Relaxed surfaces of Ba2Bi2O7 (Imma)

Miller indices refer to the conventional cell with roughly a = 8.0 Å, b = 11.1 Å, c = 8.1 Å. A slab's termination, or an adsorbate's site, needn't be the most stable one. Unless it was free, the lattice is the bulk crystal's, which may come from another functional.

A (100) slab (12 Ba, 12 Bi and 42 O atoms), relaxed in r2SCAN+rVV10:
66
Lattice="8.1414 0 0 0 10.9949 0 0 0 27.7793" pbc="T T F"
Ba 3.305 8.246 7.876
Bi 2.09 2.749 8.038
O 3.309 1.137 8.263
O 3.309 4.36 8.263
O 5.135 6.757 8.639
O 5.135 9.735 8.639
O 2.315 6.629 9.692
O 2.315 9.863 9.692
Bi 4.05 0.006 9.897
O 1.111 2.749 9.882
Bi 4.05 5.491 9.897
Ba 7.929 5.743 9.857
Ba 7.929 10.749 9.857
O 5.803 1.029 10.026
O 5.803 4.468 10.026
O 7.157 8.246 10.159
O 3.415 1.304 11.498
O 3.415 4.194 11.498
O 4.481 6.812 11.579
O 4.481 9.68 11.579
Ba 6.122 2.749 11.825
Ba 1.928 8.246 11.842
Bi 1.933 2.749 11.878
Bi 5.999 8.246 11.903
O 0.479 1.266 12.195
O 0.479 4.232 12.195
O 7.478 6.759 12.303
O 7.478 9.733 12.303
Ba 4.013 0.032 13.89
Bi 8.086 0.019 13.89
O 6.342 1.076 13.89
O 2.717 2.749 13.89
O 6.342 4.421 13.89
Ba 4.013 5.466 13.89
Bi 8.086 5.479 13.89
O 1.698 6.512 13.89
O 5.209 8.246 13.89
O 1.698 9.98 13.89
O 7.478 6.759 15.477
O 7.478 9.733 15.477
O 0.479 1.266 15.584
O 0.479 4.232 15.584
Bi 1.933 2.749 15.902
Ba 1.928 8.246 15.937
Bi 5.999 8.246 15.877
Ba 6.122 2.749 15.954
O 4.481 6.812 16.2
O 4.481 9.68 16.2
O 3.415 1.304 16.281
O 3.415 4.194 16.281
O 7.157 8.246 17.62
O 5.803 1.029 17.753
O 5.803 4.468 17.753
Bi 4.05 0.006 17.882
O 1.111 2.749 17.897
Bi 4.05 5.491 17.882
Ba 7.929 5.743 17.922
Ba 7.929 10.749 17.922
O 2.315 6.629 18.087
O 2.315 9.863 18.087
O 5.135 6.757 19.14
O 5.135 9.735 19.14
O 3.309 1.137 19.516
O 3.309 4.36 19.516
Bi 2.09 2.749 19.742
Ba 3.305 8.246 19.903

A (100) slab (12 Ba, 12 Bi and 42 O atoms), relaxed in r2SCAN+rVV10:
66
Lattice="8.1414 0 0 0 10.9949 0 0 0 27.7793" pbc="T T F"
Ba 3.435 8.246 7.914
Bi 2.035 2.749 8.043
O 3.278 1.163 8.275
O 3.278 4.335 8.275
O 5.166 6.637 8.605
O 5.166 9.856 8.605
O 2.327 6.627 9.69
O 2.327 9.865 9.69
Ba 7.92 5.748 9.844
Ba 7.92 10.745 9.844
Bi 4.043 0.038 9.894
O 1.082 2.749 9.9
Bi 4.043 5.459 9.894
O 5.805 1.054 10.051
O 5.805 4.444 10.051
O 7.144 8.246 10.15
O 3.407 1.305 11.509
O 3.407 4.193 11.509
O 4.481 6.814 11.561
O 4.481 9.679 11.561
Ba 6.135 2.749 11.848
Ba 1.924 8.246 11.828
Bi 1.925 2.749 11.884
Bi 6.001 8.246 11.897
O 0.476 1.263 12.205
O 0.476 4.234 12.205
O 7.478 6.757 12.299
O 7.478 9.735 12.299
Ba 4.01 0.016 13.89
Bi 8.086 0.009 13.89
O 6.335 1.063 13.89
O 2.715 2.749 13.89
O 6.335 4.435 13.89
Ba 4.01 5.481 13.89
Bi 8.086 5.489 13.89
O 1.698 6.525 13.89
O 5.212 8.246 13.89
O 1.698 9.968 13.89
O 7.478 6.757 15.481
O 7.478 9.735 15.481
O 0.476 1.263 15.575
O 0.476 4.234 15.575
Bi 1.925 2.749 15.895
Ba 6.135 2.749 15.932
Bi 6.001 8.246 15.883
Ba 1.924 8.246 15.951
O 4.481 6.814 16.218
O 4.481 9.679 16.218
O 3.407 1.305 16.27
O 3.407 4.193 16.27
O 7.144 8.246 17.63
O 5.805 1.054 17.728
O 5.805 4.444 17.728
Bi 4.043 0.038 17.885
O 1.082 2.749 17.879
Bi 4.043 5.459 17.885
Ba 7.92 5.748 17.936
Ba 7.92 10.745 17.936
O 2.327 6.627 18.089
O 2.327 9.865 18.089
O 5.166 6.637 19.174
O 5.166 9.856 19.174
O 3.278 1.163 19.504
O 3.278 4.335 19.504
Bi 2.035 2.749 19.737
Ba 3.435 8.246 19.866

A (001) slab (12 Ba, 12 Bi and 42 O atoms), relaxed in r2SCAN+rVV10 with the first 22 atoms held:
66
Lattice="7.9862 0 0 0 10.9949 0 0 0 27.353" pbc="T T F"
O 3.993 2.749 11.971
O 0 6.506 12.519
O 0 9.986 12.519
Bi 1.997 2.749 12.801
Bi 5.99 2.749 12.801
Ba 1.997 8.246 12.801
Ba 5.99 8.246 12.801
O 3.993 6.506 13.084
O 3.993 9.986 13.084
O 0 2.749 13.632
O 2.363 1.31 14.291
O 5.624 1.31 14.291
O 2.363 4.187 14.291
O 5.624 4.187 14.291
Ba 0 0 14.837
Bi 3.993 0 14.837
Ba 0 5.497 14.837
Bi 3.993 5.497 14.837
O 2.363 6.808 15.382
O 5.624 6.808 15.382
O 2.363 9.685 15.382
O 5.624 9.685 15.382
O 0 8.246 8.032
O 3.993 2.012 8.608
O 3.993 3.486 8.608
Bi 1.944 8.246 8.84
Bi 6.042 8.246 8.84
O 0 0.741 8.915
O 0 4.756 8.915
Ba 1.657 2.749 8.952
Ba 6.329 2.749 8.952
O 3.993 8.246 9.601
O 1.701 6.787 10.278
O 6.285 6.787 10.278
O 1.701 9.706 10.278
O 6.285 9.706 10.278
Ba 3.993 0.127 10.759
Ba 3.993 5.371 10.759
Bi 0 5.554 10.755
Bi 0 10.938 10.755
O 1.593 1.337 11.276
O 6.393 1.337 11.276
O 1.593 4.16 11.276
O 6.393 4.16 11.276
O 0 8.246 15.904
O 3.993 0.863 16.691
O 3.993 4.634 16.691
Bi 1.948 8.246 16.838
Bi 6.039 8.246 16.838
O 0 1.209 16.988
O 0 4.288 16.988
Ba 2.07 2.749 17.067
Ba 5.917 2.749 17.067
O 3.993 8.246 17.667
O 1.528 6.787 18.277
O 6.459 6.787 18.277
O 1.528 9.705 18.277
O 6.459 9.705 18.277
Bi 0 0.167 18.711
Bi 0 5.331 18.711
Ba 3.993 5.819 19.004
Ba 3.993 10.674 19.004
O 1.679 1.062 19.425
O 6.307 1.062 19.425
O 1.679 4.436 19.425
O 6.307 4.436 19.425

A (001) slab (12 Ba, 12 Bi and 42 O atoms), relaxed in r2SCAN+rVV10 with the first 22 atoms held:
66
Lattice="7.9862 0 0 0 10.9949 0 0 0 27.353" pbc="T T F"
O 3.993 2.749 11.971
O 0 6.506 12.519
O 0 9.986 12.519
Bi 1.997 2.749 12.801
Bi 5.99 2.749 12.801
Ba 1.997 8.246 12.801
Ba 5.99 8.246 12.801
O 3.993 6.506 13.084
O 3.993 9.986 13.084
O 0 2.749 13.632
O 2.363 1.31 14.291
O 5.624 1.31 14.291
O 2.363 4.187 14.291
O 5.624 4.187 14.291
Ba 0 0 14.837
Bi 3.993 0 14.837
Ba 0 5.497 14.837
Bi 3.993 5.497 14.837
O 2.363 6.808 15.382
O 5.624 6.808 15.382
O 2.363 9.685 15.382
O 5.624 9.685 15.382
O 0 8.246 7.962
O 3.993 2.01 8.634
O 3.993 3.488 8.634
Bi 1.913 8.246 8.822
Bi 6.073 8.246 8.822
O 0 0.731 8.914
Ba 1.656 2.749 8.942
Ba 6.331 2.749 8.942
O 0 4.767 8.914
O 3.993 8.246 9.33
O 1.702 6.793 10.276
O 6.284 6.793 10.276
O 1.702 9.699 10.276
O 6.284 9.699 10.276
Ba 3.993 0.138 10.753
Ba 3.993 5.36 10.753
Bi 0 5.553 10.757
Bi 0 10.939 10.757
O 1.593 1.338 11.272
O 6.393 1.338 11.272
O 1.593 4.159 11.272
O 6.393 4.159 11.272
O 0 8.246 15.897
O 3.993 0.866 16.688
O 3.993 4.631 16.688
Bi 1.946 8.246 16.839
Bi 6.04 8.246 16.839
O 0 1.21 16.988
O 0 4.287 16.988
Ba 2.069 2.749 17.073
Ba 5.917 2.749 17.073
O 3.993 8.246 17.665
O 1.528 6.786 18.273
O 6.459 6.786 18.273
O 1.528 9.706 18.273
O 6.459 9.706 18.273
Bi 0 0.168 18.713
Bi 0 5.329 18.713
Ba 3.993 5.82 19.003
Ba 3.993 10.672 19.003
O 1.681 1.059 19.427
O 6.305 1.059 19.427
O 1.681 4.438 19.427
O 6.305 4.438 19.427

A (100) slab (20 Ba, 20 Bi and 70 O atoms), relaxed in r2SCAN+rVV10 with the first 34 atoms held:
110
Lattice="8.1414 0 0 0 10.9949 0 0 0 35.7656" pbc="T T F"
O 0.545 1.31 15.52
O 0.545 4.187 15.52
O 7.596 6.808 15.52
O 7.596 9.685 15.52
Bi 2.035 2.749 15.886
Ba 6.106 2.749 15.886
Ba 2.035 8.246 15.886
Bi 6.106 8.246 15.886
O 3.525 1.31 16.252
O 3.525 4.187 16.252
O 4.616 6.808 16.252
O 4.616 9.685 16.252
Ba 0 0 17.883
Bi 4.071 0 17.883
O 5.824 1.009 17.883
O 1.205 2.749 17.883
O 5.824 4.489 17.883
Ba 0 5.497 17.883
Bi 4.071 5.497 17.883
O 2.318 6.506 17.883
O 6.937 8.246 17.883
O 2.318 9.986 17.883
O 3.525 1.31 19.513
O 3.525 4.187 19.513
O 4.616 6.808 19.513
O 4.616 9.685 19.513
Bi 2.035 2.749 19.879
Ba 6.106 2.749 19.879
Ba 2.035 8.246 19.879
Bi 6.106 8.246 19.879
O 0.545 1.31 20.245
O 0.545 4.187 20.245
O 7.596 6.808 20.245
O 7.596 9.685 20.245
Ba 3.469 8.246 7.899
Bi 2.087 2.749 8.041
O 3.333 1.164 8.267
O 3.333 4.333 8.267
O 5.206 6.648 8.599
O 5.206 9.845 8.599
O 2.373 6.623 9.682
O 2.373 9.869 9.682
Ba 7.963 5.743 9.845
Ba 7.963 10.75 9.845
Bi 4.093 0.038 9.887
O 1.137 2.749 9.9
Bi 4.093 5.459 9.887
O 5.851 1.053 10.059
O 5.851 4.444 10.059
O 7.198 8.246 10.15
O 3.453 1.299 11.504
O 3.453 4.199 11.504
O 4.529 6.819 11.555
O 4.529 9.674 11.555
Ba 1.953 8.246 11.803
Bi 1.975 2.749 11.887
Ba 6.19 2.749 11.862
Bi 6.049 8.246 11.894
O 0.519 1.268 12.208
O 0.519 4.229 12.208
O 7.526 6.763 12.305
O 7.526 9.73 12.305
Ba 4.065 0.002 13.872
Bi 8.136 0.001 13.89
O 6.383 1.028 13.919
O 2.819 2.749 13.876
O 6.383 4.469 13.919
Ba 4.065 5.495 13.872
Bi 8.136 5.496 13.89
O 1.749 6.518 13.866
O 5.269 8.246 13.903
O 1.749 9.974 13.866
O 6.383 1.028 21.847
O 6.383 4.469 21.847
Ba 4.065 0.002 21.893
Bi 8.136 0.001 21.876
O 2.819 2.749 21.889
Ba 4.065 5.495 21.893
Bi 8.136 5.496 21.876
O 1.749 6.518 21.9
O 5.269 8.246 21.862
O 1.749 9.974 21.9
O 7.526 6.763 23.461
O 7.526 9.73 23.461
O 0.519 1.268 23.557
O 0.519 4.229 23.557
Bi 1.975 2.749 23.878
Ba 6.19 2.749 23.904
Bi 6.049 8.246 23.872
Ba 1.953 8.246 23.963
O 4.529 6.819 24.21
O 4.529 9.674 24.21
O 3.453 1.299 24.261
O 3.453 4.199 24.261
O 7.198 8.246 25.616
O 5.851 1.053 25.707
O 5.851 4.444 25.707
Bi 4.093 0.038 25.879
O 1.137 2.749 25.866
Bi 4.093 5.459 25.879
Ba 7.963 5.743 25.921
Ba 7.963 10.75 25.921
O 2.373 6.623 26.084
O 2.373 9.869 26.084
O 5.206 6.648 27.167
O 5.206 9.845 27.167
O 3.333 1.164 27.499
O 3.333 4.333 27.499
Bi 2.087 2.749 27.725
Ba 3.469 8.246 27.867
